Relaxed point defects in InGa2Al3As6 (P31m)

Each is one defect in a periodic cell, named by the atoms that it adds and removes. Nearby atoms may have rearranged, and its site needn't be the most stable one. Unless it was free, the lattice is the bulk crystal's, which may come from another functional.

One As vacancy (Al12As23Ga8In4, charge +3), relaxed in r2SCAN:
47
Lattice="-7.0164 0 6.662 3.5082 -6.0764 6.662 0 12.1528 6.662" pbc="T T T"
As 0.01 4.042 2.503
As -0.047 -0.013 2.667
Al -1.204 2.056 3.308
As 2.218 -3.935 5.747
As -1.242 -2.225 5.74
As -1.042 6.084 5.749
As -4.551 0.005 5.808
As -1.216 2.209 5.757
Ga -3.503 2.057 6.615
Ga -0.001 4.098 6.716
In -3.471 6.103 6.724
Ga 0.006 8.091 6.661
In -0.459 -0.021 6.783
As -3.499 -2.077 9.101
As -3.473 2.078 9.097
As 0.002 4.061 9.149
As -0.003 8.074 9.113
As -3.512 10.128 9.144
As -0.01 -4.063 9.162
Al -4.675 0.003 9.323
As -0.003 -0.004 9.331
As -3.496 6.072 9.328
Al -1.194 10.043 9.937
Al -1.193 -2.07 9.959
Al 2.374 0.004 9.95
Al -1.169 2.075 9.971
Al -4.674 4.035 9.97
Al 2.308 4.041 10
Al -1.131 6.076 9.994
Al -4.659 8.125 9.991
As -1.224 -2.071 12.416
As -1.184 2.143 12.427
As -4.789 3.923 12.422
As -1.039 6.071 12.447
As -4.748 8.181 12.436
As 2.267 3.913 12.453
In 3.479 6.047 13.307
In -3.49 6.077 13.344
Ga -3.515 10.078 13.281
Ga 0.027 4.086 13.352
Ga -0.023 8.062 13.384
Ga -3.32 -2.432 13.468
Ga -3.292 2.437 13.489
As -3.493 2.038 15.845
As -3.507 6.063 15.976
Al -4.715 8.1 16.601
Al -1.148 6.063 16.655

One As vacancy (Al12As23Ga8In4, charge -3), relaxed in r2SCAN:
47
Lattice="-7.0164 0 6.662 3.5082 -6.0764 6.662 0 12.1528 6.662" pbc="T T T"
As -0.089 0.017 2.572
As 0.023 4.035 2.568
Al -1.235 2.069 3.344
As 2.304 -3.77 5.84
As -1.273 -2.098 5.796
As -4.581 0.052 5.777
As -1.147 1.989 5.806
As -0.992 6.042 5.818
In 0.705 -0.256 6.191
Ga -0.011 -4.013 6.623
Ga 0.062 3.962 6.603
Ga -3.532 -1.951 6.743
Ga -3.499 2.065 6.685
In -3.467 6.055 6.671
Ga 0.014 8.097 6.669
As -0.066 -4 9.128
As 0.079 -0.017 9.083
As -0.002 4.051 9.106
As -3.567 10.127 9.114
As -3.592 -1.883 9.245
As -3.516 2.004 9.165
As -0.016 8.127 9.152
As -3.517 6.08 9.338
Al -1.122 1.985 9.918
Al 2.335 3.952 9.941
Al -1.199 -1.941 9.97
Al 2.378 0.009 10.015
Al -1.136 6.075 9.988
Al -4.759 8.132 9.994
Al -1.252 10.118 9.993
Al -4.676 4.001 10.063
Al -4.819 0.15 10.322
As -1.183 2.079 12.386
As 2.274 3.915 12.418
As -1.345 -2.062 12.455
As -4.65 3.746 12.51
As -1.044 6.076 12.453
As -4.719 8.238 12.476
Ga -3.575 1.35 12.969
Ga -0.012 4.008 13.282
In -3.546 5.998 13.331
In 3.439 6.135 13.267
Ga -3.76 -1.516 13.45
As -3.503 1.978 15.699
As -3.557 6.103 15.997
Al -1.168 6.107 16.636
Al -4.706 8.201 16.709

One As vacancy (Al12As23Ga8In4, charge +1), loosely relaxed in r2SCAN:
47
Lattice="-7.0164 0 6.662 3.5082 -6.0764 6.662 0 12.1528 6.662" pbc="T T T"
As -0.026 4.059 2.469
As -0.083 -0.019 2.658
Al -1.231 2.076 3.336
As 2.239 -3.96 5.776
As -1.171 -2.061 5.81
As -4.581 -0.002 5.778
As -1.166 2.039 5.801
As -1.046 6.085 5.798
In 0.576 -0.054 6.446
Ga -3.505 1.991 6.648
Ga -3.463 -1.983 6.669
Ga -0.062 4.026 6.669
In -3.502 6.073 6.703
Ga 0.015 8.101 6.684
In -0.021 12.124 6.666
As -0.033 -4.057 9.136
As -3.519 2.029 9.145
As -0.027 4.049 9.133
As -0.022 8.085 9.144
As -3.535 10.12 9.141
As -3.523 -2.041 9.163
As 0.03 -0.002 9.166
As -3.523 6.07 9.329
Al -4.724 -0.013 9.736
Al -1.163 -2.016 9.936
Al -1.162 2.014 9.917
Al 2.319 -0.019 10.008
Al -4.716 4.023 9.956
Al 2.285 4.022 9.986
Al -1.151 6.064 9.993
Al -4.688 8.128 10.008
Al -1.227 10.047 10.021
As -1.275 -2.088 12.415
As -1.229 2.104 12.397
As -4.81 3.931 12.421
As -1.054 6.071 12.447
As 2.252 3.906 12.456
As -4.72 8.242 12.472
Ga -3.568 -2.056 13.327
Ga -0.015 4.047 13.337
In -3.514 6.073 13.33
Ga -0.043 8.113 13.323
Ga -3.408 2.269 13.432
As -3.521 2.008 15.848
As -3.532 6.058 15.966
Al -1.163 6.073 16.638
Al -4.723 8.104 16.642

One As vacancy (Al12As23Ga8In4, charge -1), relaxed in r2SCAN:
47
Lattice="-7.0164 0 6.662 3.5082 -6.0764 6.662 0 12.1528 6.662" pbc="T T T"
In 0.036 -0.059 0.107
As -0.035 4.049 2.511
As 0.089 0.015 2.794
Al -1.181 2.056 3.388
As 2.251 -4.038 5.834
As -4.556 0.022 5.781
As -1.053 6.069 5.805
As -1.244 -2.138 5.851
As -1.12 1.983 5.85
In 0.538 -0.28 6.632
Ga -3.51 2.049 6.639
Ga -0.002 4.013 6.615
Ga -3.529 -1.977 6.747
Ga 0.001 8.092 6.682
As -3.461 2.125 9.089
As 0.028 4.092 9.095
As -3.502 10.142 9.12
As -0.003 -4.04 9.166
As 0.009 8.129 9.162
As -3.556 -1.909 9.279
As 0.024 -0.016 9.27
As -3.5 6.125 9.282
Al -1.116 2.076 9.909
Al 2.359 3.958 9.894
Al -4.706 4.09 9.931
Al -4.763 8.146 9.908
Al -1.196 -2.022 10.012
Al 2.377 0.032 10.003
Al -1.13 6.094 9.972
Al -1.189 10.108 10.05
Al -4.517 0.259 10.312
As -1.236 2.116 12.364
As -4.766 3.942 12.38
As 2.287 3.91 12.419
As -1.072 6.05 12.431
As -4.752 8.252 12.433
As -1.425 -2.08 12.477
Ga -3.695 1.713 12.643
In -0.033 -0.006 13.298
Ga -0.01 4.023 13.292
In -3.539 6.063 13.308
Ga -0.043 8.055 13.333
Ga -3.891 -1.926 13.375
As -3.544 1.95 15.548
As -3.514 6.084 15.958
Al -1.144 6.085 16.635
Al -4.687 8.147 16.696

One As vacancy (Al12As23Ga8In4, charge +2, atomic moments summing to 0.4 μB), relaxed in r2SCAN:
47
Lattice="-7.0164 0 6.662 3.5082 -6.0764 6.662 0 12.1528 6.662" pbc="T T T"
As -0.013 4.056 2.498
As -0.063 -0.013 2.664
Al -1.217 2.071 3.323
As 2.222 -3.948 5.761
As -1.213 -2.147 5.775
As -4.568 0.001 5.789
As -1.204 2.127 5.779
As -1.04 6.085 5.785
In 0.09 -0.024 6.629
Ga -3.505 2.024 6.626
Ga -0.031 4.056 6.689
In -3.488 6.082 6.708
Ga 0.014 8.098 6.674
As -0.02 -4.059 9.148
As -3.51 -2.066 9.122
As -3.491 2.064 9.11
As -0.01 4.052 9.139
As -0.014 8.08 9.127
As -3.519 10.123 9.144
As 0.009 -0.004 9.279
As -3.51 6.069 9.326
Al -4.69 -0.002 9.455
Al -1.181 -2.046 9.948
Al -1.167 2.047 9.945
Al 2.345 -0.005 9.998
Al -4.699 4.03 9.961
Al 2.297 4.034 9.996
Al -1.141 6.066 9.991
Al -4.671 8.125 9.999
Al -1.206 10.042 9.981
As -1.25 -2.086 12.414
As -1.21 2.12 12.412
As -4.8 3.92 12.42
As -1.048 6.063 12.446
As 2.259 3.91 12.457
As -4.733 8.207 12.453
Ga 0.005 4.061 13.347
In -3.503 6.068 13.339
In 3.479 6.056 13.315
Ga -3.487 10.124 13.302
Ga -3.448 -2.23 13.407
Ga -0.038 8.083 13.351
Ga -3.343 2.361 13.474
As -3.508 2.023 15.854
As -3.521 6.063 15.973
Al -1.154 6.067 16.644
Al -4.726 8.103 16.623

One As vacancy (Al12As23Ga8In4, charge -2, atomic moments summing to 0.5 μB), relaxed in r2SCAN:
47
Lattice="-7.0164 0 6.662 3.5082 -6.0764 6.662 0 12.1528 6.662" pbc="T T T"
As -0.012 4.05 2.528
As 0.01 0.013 2.683
Al -1.196 2.061 3.363
As 2.272 -3.943 5.822
As -1.231 -2.108 5.825
As -4.559 0.033 5.781
As -1.114 1.986 5.827
As -1.043 6.058 5.809
In 0.651 -0.263 6.485
Ga 0.025 4.004 6.61
Ga -3.512 -1.97 6.739
Ga -3.501 2.054 6.665
Ga 0.006 8.092 6.674
In -0.007 12.129 6.698
As -0.024 -4.02 9.147
As -3.489 2.069 9.124
As 0.019 4.078 9.1
As -3.526 10.137 9.126
As -3.564 -1.901 9.249
As 0.049 -0.007 9.185
As 0.001 8.125 9.154
As -3.509 6.112 9.303
Al -1.123 2.046 9.915
Al 2.352 3.956 9.932
Al -1.196 -1.984 9.984
Al 2.382 0.036 10.007
Al -4.692 4.058 9.983
Al -1.134 6.086 9.978
Al -4.762 8.146 9.962
Al -1.208 10.113 10.021
Al -4.653 0.198 10.328
As -1.241 2.109 12.374
As -4.721 3.869 12.431
As 2.27 3.905 12.424
As -1.063 6.059 12.442
As -1.398 -2.063 12.459
As -4.733 8.244 12.46
Ga -3.698 1.542 12.781
In -0.02 0.004 13.311
Ga -0.021 4.01 13.295
In -3.542 6.032 13.323
Ga -0.03 8.088 13.307
Ga -3.856 -1.799 13.391
As -3.517 1.98 15.633
As -3.527 6.089 15.979
Al -1.148 6.097 16.638
Al -4.688 8.17 16.686

One As vacancy (Al12As23Ga8In4, charge -4, atomic moments summing to 0.5 μB), loosely relaxed in r2SCAN:
47
Lattice="-7.0164 0 6.662 3.5082 -6.0764 6.662 0 12.1528 6.662" pbc="T T T"
As 0.005 4.062 2.486
As 0.002 0.022 2.643
Al -1.19 2.084 3.337
As 2.313 -3.764 5.826
As -1.247 -2.072 5.805
As -4.568 0.04 5.783
As -1.176 2.047 5.793
As -1.013 6.066 5.814
In 0.6 -0.105 6.344
Ga 0.001 -4.009 6.609
Ga 0.055 3.998 6.604
In 3.461 -5.995 6.662
Ga -3.515 -1.98 6.725
Ga -3.483 2.064 6.685
Ga 0.011 8.109 6.662
As -0.024 -4.024 9.114
As 0.002 4.05 9.116
As -3.544 10.124 9.128
As -3.556 -1.918 9.217
As 0.04 -0.01 9.164
As -3.518 2.001 9.152
As -0.01 8.123 9.153
As -3.526 6.072 9.317
Al -1.181 -1.986 9.978
Al 2.378 0.02 10.005
Al -1.152 2.003 9.962
Al 2.344 3.944 9.967
Al -4.712 3.998 10.038
Al -1.145 6.071 9.986
Al -4.772 8.127 9.988
Al -1.219 10.136 10.004
Al -4.682 0.108 10.444
As -1.296 -2.124 12.44
As -1.281 2.082 12.422
As 2.271 3.943 12.446
As -4.674 3.736 12.489
As -1.049 6.075 12.455
As -4.72 8.224 12.467
Ga -3.745 1.199 12.852
Ga -3.708 -1.452 13.292
In 0.002 -0.015 13.297
Ga -0.029 3.984 13.284
In -3.565 5.977 13.312
As -3.513 1.991 15.688
As -3.545 6.085 15.99
Al -1.155 6.101 16.641
Al -4.686 8.185 16.697

One Ga vacancy (Al12As24Ga7In4, charge -3), relaxed in r2SCAN:
47
Lattice="-7.0164 0 6.662 3.5082 -6.0764 6.662 0 12.1528 6.662" pbc="T T T"
As 0 4.059 2.326
As -0.009 0.027 2.612
Al -1.123 2.152 3.321
As 2.412 -3.668 5.844
As -1.225 -2.149 5.785
As -4.546 0.016 5.784
As -1.196 2.096 5.793
As -1.079 6.088 5.812
In 3.453 -5.929 6.606
Ga 0.133 -4.048 6.59
In 0.138 -0.013 6.628
Ga -3.5 2.105 6.606
Ga -0.002 4.046 6.639
Ga -3.495 -2.005 6.688
Ga -0.007 8.104 6.669
As 0.037 -4.046 9.103
As -3.528 2.04 9.113
As -0.009 4.037 9.134
As 0.005 8.104 9.147
As -3.517 10.118 9.121
As -3.501 -2.011 9.151
As 0.013 -0.022 9.297
As -3.542 6.036 9.29
Al 2.407 -0.112 9.998
Al -1.209 2.018 9.978
Al -4.814 4 9.986
Al 2.329 3.998 9.974
Al -1.166 6.071 9.967
Al -4.715 8.105 9.956
Al -1.179 10.125 9.98
Al -1.151 -2.083 10.069
Al -4.662 0.037 10.059
As -1.254 2.095 12.449
As 2.287 3.96 12.444
As -1.037 6.084 12.432
As -4.737 8.232 12.435
As -1.45 -2.236 12.493
As -4.433 -0.176 12.478
As -4.733 3.954 12.465
In -0.098 -0.164 13.27
Ga -3.595 1.939 13.263
Ga -0.008 4.021 13.29
In -3.503 6.082 13.342
As -3.538 1.982 15.784
As -3.512 6.084 15.986
Al -1.113 6.104 16.643
Al -4.692 8.15 16.754

One Ga vacancy (Al12As24Ga7In4, charge -2, atomic moments summing to 0.6 μB), relaxed in r2SCAN:
47
Lattice="-7.0164 0 6.662 3.5082 -6.0764 6.662 0 12.1528 6.662" pbc="T T T"
As 0.004 4.06 2.303
As -0.016 0.029 2.622
Al -1.123 2.164 3.31
As 2.427 -3.671 5.842
As -1.222 -2.164 5.78
As -4.565 -0.005 5.778
As -1.243 2.112 5.79
As -1.06 6.079 5.808
In 3.437 -5.947 6.612
Ga 0.14 -4.062 6.599
Ga -3.496 -2.025 6.674
In 0.082 -0.039 6.657
Ga -3.555 2.039 6.665
Ga -0.01 4.036 6.661
Ga -0.001 8.103 6.675
As 0.037 -4.048 9.108
As -3.52 -2.034 9.13
As -3.532 2.046 9.138
As -0.004 4.041 9.141
As 0.005 8.101 9.147
As -3.512 10.12 9.126
As 0.021 -0.013 9.307
As -3.538 6.035 9.308
Al -1.177 -2.068 9.989
Al 2.425 -0.115 9.994
Al -4.658 0.019 10.005
Al -1.199 2.033 9.976
Al -4.826 4.01 9.994
Al 2.333 3.999 9.977
Al -1.159 6.073 9.974
Al -4.707 8.108 9.962
Al -1.176 10.119 9.976
As -1.376 -2.175 12.439
As -4.465 -0.111 12.445
As -1.239 2.119 12.446
As 2.289 3.95 12.446
As -1.035 6.084 12.436
As -4.736 8.215 12.437
As -4.747 3.931 12.469
In -0.061 -0.095 13.306
Ga -3.549 1.964 13.295
Ga 0.006 4.039 13.302
In -3.501 6.067 13.341
As -3.53 1.981 15.796
As -3.512 6.078 15.98
Al -1.119 6.099 16.635
Al -4.7 8.127 16.756

One Al vacancy (Al11As24Ga8In4, charge -3), relaxed in r2SCAN:
47
Lattice="-7.0164 0 6.662 3.5082 -6.0764 6.662 0 12.1528 6.662" pbc="T T T"
In 0.011 0.039 0.144
As -0.001 4.025 2.489
As 0.099 0.007 2.73
Al -1.187 1.97 3.284
As 2.315 -3.917 5.764
As -1.222 -2.114 5.755
As -4.533 0.011 5.815
As -1.238 2.117 5.767
As -1.045 6.083 5.78
Ga 0.029 -4.016 6.634
In 0.132 0.01 6.638
Ga 0.005 4.027 6.635
Ga 0.008 8.109 6.669
Ga -3.457 -2.03 6.759
Ga -3.489 2.057 6.776
As -0.012 -4.033 9.121
As 0.006 4.049 9.128
As 0.008 8.136 9.144
As -3.544 10.126 9.132
As -3.577 -1.917 9.17
As -3.586 1.899 9.196
As -0.035 -0.005 9.307
As -3.529 6.08 9.299
Al -1.289 -2.074 9.932
Al -1.283 2.065 9.927
Al -4.647 3.944 9.933
Al -1.189 10.2 9.938
Al 2.343 -0.031 9.969
Al 2.324 4.011 9.989
Al -1.137 6.095 9.951
Al -4.716 8.132 9.98
As -4.527 0.01 12.201
As -1.263 -2.174 12.426
As -1.252 2.14 12.424
As -4.732 3.916 12.43
As -1.034 6.092 12.426
As -4.724 8.232 12.442
As 2.289 3.963 12.457
Ga -3.547 -1.91 13.321
In -0.034 -0.029 13.299
Ga -3.565 1.919 13.308
Ga 0 4.036 13.313
In -3.516 6.062 13.332
As -3.531 2.006 15.803
As -3.512 6.062 15.981
Al -4.622 8.202 16.604
Al -1.134 6.096 16.677

One Al vacancy (Al11As24Ga8In4, charge -2, atomic moments summing to 0.5 μB), relaxed in r2SCAN:
47
Lattice="-7.0164 0 6.662 3.5082 -6.0764 6.662 0 12.1528 6.662" pbc="T T T"
In 0.004 0.019 0.083
As 0.019 4.05 2.479
As 0.015 -0.012 2.676
Al -1.155 2.043 3.324
As 2.302 -3.91 5.786
As -1.219 -2.112 5.781
As -4.531 0.034 5.817
As -1.227 2.126 5.785
As -1.044 6.08 5.779
In 0.146 0.013 6.633
Ga 0.017 4.038 6.645
Ga 0.016 -4.031 6.651
Ga -3.489 -2.028 6.698
Ga 0 8.104 6.666
Ga -3.484 2.068 6.79
As -0.007 -4.033 9.134
As -3.517 -2.028 9.128
As 0.009 4.054 9.129
As -0.007 8.118 9.143
As -3.547 10.131 9.133
As -3.589 1.888 9.199
As -0.016 0.026 9.295
As -3.524 6.085 9.306
Al -1.283 2.082 9.93
Al -4.633 3.949 9.936
Al -1.222 -2.013 9.988
Al 2.357 -0.014 9.974
Al 2.324 4.006 9.981
Al -1.143 6.082 9.963
Al -4.722 8.13 9.973
Al -1.208 10.142 9.968
As -4.528 0.011 12.15
As -1.251 2.141 12.422
As -4.729 3.915 12.427
As 2.281 3.947 12.45
As -1.036 6.088 12.436
As -4.738 8.219 12.438
As -1.26 -2.155 12.453
Ga -3.562 -1.898 13.318
In -0.023 -0.01 13.315
Ga -3.563 1.914 13.288
Ga -0.004 4.035 13.313
In -3.519 6.058 13.33
As -3.528 2.009 15.784
As -3.507 6.064 15.981
Al -4.673 8.155 16.639
Al -1.136 6.094 16.681

One In vacancy (Al12As24Ga8In3, charge -3), relaxed in r2SCAN:
47
Lattice="-7.0164 0 6.662 3.5082 -6.0764 6.662 0 12.1528 6.662" pbc="T T T"
As 0.001 0.003 2.415
As -0.024 4.023 2.46
Al -1.142 1.945 3.301
As -1.244 -2.158 5.785
As -1.24 2.148 5.78
As -1.024 6.112 5.778
As 2.377 -4.17 5.859
As -4.806 -0.024 5.866
Ga 0.097 -4.029 6.62
Ga -3.534 -1.928 6.621
In 0.001 -0.01 6.626
Ga -3.553 1.898 6.606
Ga -0.043 8.231 6.616
Ga 0.003 4.056 6.661
As 0.009 -4.066 9.129
As -3.529 -2.022 9.128
As -3.523 1.992 9.122
As 0.014 4.058 9.146
As -0.003 8.134 9.119
As -3.483 10.145 9.123
As -0.01 -0.013 9.299
As -3.514 6.069 9.295
Al -1.207 -2.089 9.98
Al -4.763 -0.015 9.964
Al 2.376 -0.011 9.974
Al -1.201 2.055 9.975
Al -4.71 3.996 9.954
Al -1.125 6.109 9.981
Al -4.674 8.158 9.982
Al -1.127 10.202 9.971
Al 2.33 4.04 10.107
As -4.529 -0.004 12.442
As -1.203 2.168 12.443
As -4.735 3.942 12.436
As -1.029 6.086 12.444
As -4.732 8.226 12.445
As -1.258 -2.183 12.452
As 2.439 4.218 12.543
Ga -3.589 -2.134 13.269
In -0.009 -0.028 13.296
Ga -3.494 2.023 13.325
Ga 0.144 4.074 13.281
In -3.494 6.09 13.36
As -3.513 2.043 15.809
As -3.505 6.087 15.989
Al -4.716 8.153 16.745
Al -1.113 6.073 16.75

One In vacancy (Al12As24Ga8In3, charge -2, atomic moments summing to 0.6 μB), relaxed in r2SCAN:
47
Lattice="-7.0164 0 6.662 3.5082 -6.0764 6.662 0 12.1528 6.662" pbc="T T T"
As 0.006 0.005 2.377
As -0.02 4.026 2.474
Al -1.126 1.94 3.297
As 2.327 -4.049 5.807
As -1.244 -2.149 5.775
As -4.671 -0.01 5.809
As -1.234 2.136 5.776
As -1.024 6.106 5.782
Ga -3.532 1.959 6.643
Ga -0.067 8.224 6.621
Ga 0.045 -4.079 6.665
In 0.002 -0.01 6.652
Ga -0.004 4.054 6.668
As 0.014 -4.063 9.144
As -3.526 -2.018 9.145
As -3.522 1.996 9.137
As 0.009 4.056 9.146
As -0.013 8.13 9.119
As -3.482 10.136 9.121
As -0.005 -0.006 9.308
As -3.513 6.073 9.302
Al -1.197 -2.074 9.979
Al -4.772 -0.006 9.963
Al 2.38 -0.006 9.981
Al -1.197 2.059 9.983
Al -4.706 4.003 9.963
Al -1.126 6.102 9.981
Al -4.68 8.154 9.981
Al -1.123 10.211 9.953
Al 2.315 4.015 10.115
As -4.541 -0.005 12.44
As -1.209 2.167 12.447
As -4.746 3.924 12.44
As -1.037 6.062 12.446
As -4.755 8.205 12.446
As -1.244 -2.16 12.451
As 2.438 4.219 12.542
Ga -3.545 -2.087 13.305
In 0.002 -0.007 13.309
Ga -3.493 2.017 13.331
Ga 0.147 4.054 13.284
Ga -3.556 10.145 13.33
In -3.509 6.068 13.351
As -3.513 2.039 15.809
As -3.522 6.062 15.981
Al -1.132 6.07 16.678
Al -4.712 8.139 16.68

One interstitial As atom (Al12As25Ga8In4, charge +1), loosely relaxed in r2SCAN:
49
Lattice="-7.0164 0 6.662 3.5082 -6.0764 6.662 0 12.1528 6.662" pbc="T T T"
As 0.001 4.036 2.513
As -0.01 -0.01 2.666
Al -1.214 2.05 3.315
As 1.12 1.895 5.56
As -1.24 -2.162 5.747
As -1.431 2.245 5.741
As -1.05 6.13 5.746
As 2.282 -3.978 5.786
As -4.574 -0.019 5.785
Ga -3.678 2.006 6.741
Ga -0.034 4.146 6.693
Ga 0.014 8.117 6.663
In -0.017 12.104 6.697
In -0.044 -0.117 6.824
As -0.02 -4.067 9.099
As -3.519 -2.043 9.099
As -0.003 4.055 9.127
As 0.007 8.099 9.121
As -3.517 10.133 9.12
As -3.529 2.026 9.172
As -3.509 6.08 9.269
As -0.023 -0.036 9.395
Al -1.194 2.062 9.947
Al -1.15 6.09 9.95
Al -4.677 8.127 9.949
Al -1.193 10.089 9.944
Al -1.228 -2.118 9.97
Al -4.642 -0.016 9.976
Al 2.376 -0.001 9.952
Al -4.69 4.038 9.987
Al 2.314 4.013 9.965
As -1.233 -2.143 12.44
As -4.323 -0.131 12.393
As -1.186 2.16 12.404
As 2.266 3.915 12.428
As -1.011 6.082 12.408
As -4.741 8.241 12.408
As -4.652 4.114 12.452
In 0.006 0.013 13.312
Ga 0.02 4.062 13.324
Ga 0.005 8.099 13.31
Ga -3.497 10.126 13.313
Ga -3.424 -2.197 13.411
Ga -3.408 2.05 13.359
In -3.391 6.267 13.424
As -3.508 2.027 15.792
As -3.509 6.079 16.01
Al -1.132 6.081 16.645
Al -4.693 8.14 16.644

One interstitial As atom (Al12As25Ga8In4, charge +3), relaxed in r2SCAN:
49
Lattice="-7.0164 0 6.662 3.5082 -6.0764 6.662 0 12.1528 6.662" pbc="T T T"
As 0.038 4.13 2.397
As -0.019 0.003 2.63
Al -1.154 2.185 3.187
As -2.185 -0.038 4.702
As 2.324 -3.899 5.726
As -1.229 -2.136 5.706
As -1.259 2.141 5.716
As -1.047 6.037 5.733
As -4.534 0.022 5.754
Ga 0.016 8.059 6.612
In 0.16 0.005 6.746
Ga -3.561 2.13 6.685
Ga 0.135 4.158 6.687
In -3.493 6.085 6.66
As -0.013 -4.045 9.115
As -3.527 -2.027 9.117
As -3.518 2.043 9.113
As -0.01 4.026 9.104
As 0.025 8.032 9.059
As -3.525 10.119 9.094
As -0.005 0.002 9.321
As -3.501 6.079 9.274
Al -1.171 9.978 9.834
Al -1.209 -2.042 9.936
Al -4.633 0.016 9.934
Al 2.387 0.027 9.944
Al -4.684 4.046 9.938
Al 2.313 3.996 9.927
Al -1.145 6.057 9.919
Al -4.702 8.111 9.933
Al -1.205 2.053 9.961
As -1.237 -2.094 12.384
As -4.498 0.032 12.373
As -1.226 2.128 12.416
As -4.707 3.919 12.393
As 2.252 3.87 12.39
As -1.052 6.077 12.384
As -4.749 8.184 12.381
Ga -3.471 -1.981 13.279
Ga -3.479 2.039 13.311
Ga -0.004 4.047 13.286
In 3.339 6.031 13.301
In -3.51 6.076 13.299
Ga 0.134 7.931 13.342
Ga -3.554 10.034 13.345
As -3.504 2.032 15.757
As -3.555 6.056 15.924
Al -1.219 6.062 16.561
Al -4.697 8.111 16.582

One interstitial As atom (Al12As25Ga8In4, charge -1), loosely relaxed in r2SCAN:
49
Lattice="-7.0164 0 6.662 3.5082 -6.0764 6.662 0 12.1528 6.662" pbc="T T T"
In -0.007 0.037 0.084
As -0.141 4.102 2.384
As -0.119 -0.119 2.705
Al -1.203 2.047 3.249
As -4.595 0.001 5.74
As -1.25 2.216 5.698
As 2.248 -3.924 5.803
As -1.296 -2.131 5.822
As -1.065 6.119 5.781
In -0.044 0.065 6.605
Ga -3.552 2.045 6.598
Ga -0.02 4.082 6.648
Ga -0.031 -4.03 6.681
Ga -0.041 8.126 6.69
As -4.863 2.258 8.745
As -2.617 0.97 8.785
As -0.057 -4.041 9.132
As -3.656 -2.149 9.139
As 0.007 4.1 9.122
As -3.589 10.127 9.135
As 0.084 -0.068 9.234
As -0.079 8.076 9.162
As -3.549 6.129 9.275
Al -1.295 -2.003 9.879
Al -4.659 0.033 9.902
Al 2.371 0.017 9.988
Al -0.979 2.059 10.029
Al 2.304 4.01 9.992
Al -4.852 4.214 10.025
Al -1.194 6.069 9.999
Al -4.762 8.149 9.973
Al -1.31 10.039 10.023
As -1.28 -2.082 12.322
As -4.585 0.064 12.355
As -1.23 2.185 12.449
As -4.792 8.226 12.435
As -4.764 3.989 12.455
As 2.255 3.966 12.461
As -1.077 6.096 12.457
Ga -3.527 -1.952 13.239
In -0.045 0.001 13.288
Ga -3.533 2.044 13.267
Ga -0.002 4.079 13.34
In -3.543 6.117 13.355
Ga -3.568 10.141 13.353
As -3.549 2.033 15.755
As -3.555 6.048 15.979
Al -1.187 6.088 16.628
Al -4.777 8.047 16.674

One interstitial As atom (Al12As25Ga8In4, charge -3), relaxed in r2SCAN:
49
Lattice="-7.0164 0 6.662 3.5082 -6.0764 6.662 0 12.1528 6.662" pbc="T T T"
As 0.032 4.034 2.493
As 0.008 -0.015 2.605
Al -1.131 2.059 3.519
As 0.372 1.669 5.514
As -2.192 3.099 5.54
As -1.238 -2.255 5.732
As -4.586 -0.05 5.749
As 2.335 -3.871 5.783
As -0.937 6.123 5.819
Ga 0.017 3.908 6.613
Ga 0.058 8.14 6.625
Ga 0.073 -4.054 6.657
Ga -2.99 1.347 6.939
In -0.814 -0.016 6.995
As 0.054 -4.063 9.105
As -3.467 -2.014 9.089
As 0.009 3.987 9.092
As 0.055 8.1 9.1
As -3.466 10.142 9.101
As -3.504 2.02 9.229
As -3.465 6.067 9.268
As 0.082 -0.042 9.424
Al 2.346 4.001 9.921
Al -1.09 6.052 9.919
Al -4.64 8.125 9.942
Al -1.137 10.094 9.95
Al -1.151 -2.066 10.045
Al -4.62 -0.007 10.045
Al 2.457 -0.019 10.023
Al -1.165 2 10.029
Al -4.68 4.027 10.032
As 2.332 3.962 12.39
As -0.91 6.092 12.383
As -4.7 8.168 12.405
As -1.207 -2.156 12.464
As -4.57 0.043 12.476
As -1.154 2.165 12.464
As -4.6 4.077 12.49
In -3.506 -6.046 13.313
Ga -3.447 -1.912 13.337
In 0.04 -0.024 13.259
Ga -3.445 2.049 13.258
Ga 0.079 4.056 13.291
In -3.339 6.134 13.319
Ga -3.517 10.079 13.263
As -3.455 2.019 15.765
As -3.477 6.089 15.954
Al -1.098 6.098 16.623
Al -4.641 8.164 16.645

One interstitial As atom (Al12As25Ga8In4, charge +2, atomic moments summing to 0.5 μB), loosely relaxed in r2SCAN:
49
Lattice="-7.0164 0 6.662 3.5082 -6.0764 6.662 0 12.1528 6.662" pbc="T T T"
As -0.016 4.059 2.485
As -0.015 -0.021 2.677
Al -1.242 2.059 3.272
As 1.13 1.961 4.922
As 2.278 -3.968 5.792
As -1.249 -2.178 5.772
As -4.567 -0.02 5.789
As -1.282 2.183 5.786
As -1.043 6.123 5.768
Ga 0.007 -4.054 6.677
Ga -3.499 -2.031 6.676
Ga -3.671 2.011 6.713
Ga -0.043 4.153 6.735
In -3.483 6.104 6.694
Ga 0.008 8.111 6.693
In -0.014 12.116 6.691
In -0.043 -0.102 6.755
As -0.038 -4.065 9.13
As -3.503 -2.066 9.129
As 0.004 8.1 9.143
As -3.515 10.13 9.143
As -3.505 2.019 9.153
As -0.005 4.062 9.167
As -3.5 6.094 9.312
As -0.007 -0.007 9.351
Al -4.618 -0.053 9.936
Al -1.199 -2.076 9.972
Al 2.37 0.014 9.975
Al -1.177 2.061 9.976
Al 2.312 4.005 9.999
Al -4.687 4.054 9.958
Al -1.14 6.095 9.986
Al -4.68 8.137 9.985
Al -1.203 10.071 9.979
As -1.208 -2.107 12.443
As -4.474 -0.031 12.444
As -1.187 2.154 12.432
As -1.012 6.073 12.44
As -4.751 8.232 12.441
As 2.262 3.909 12.461
As -4.713 3.992 12.493
Ga -3.428 -2.17 13.372
Ga -3.395 2.032 13.391
Ga 0.016 4.056 13.355
In -3.401 6.247 13.414
As -3.5 2.028 15.824
As -3.52 6.057 16.005
Al -1.145 6.065 16.65
Al -4.702 8.118 16.653
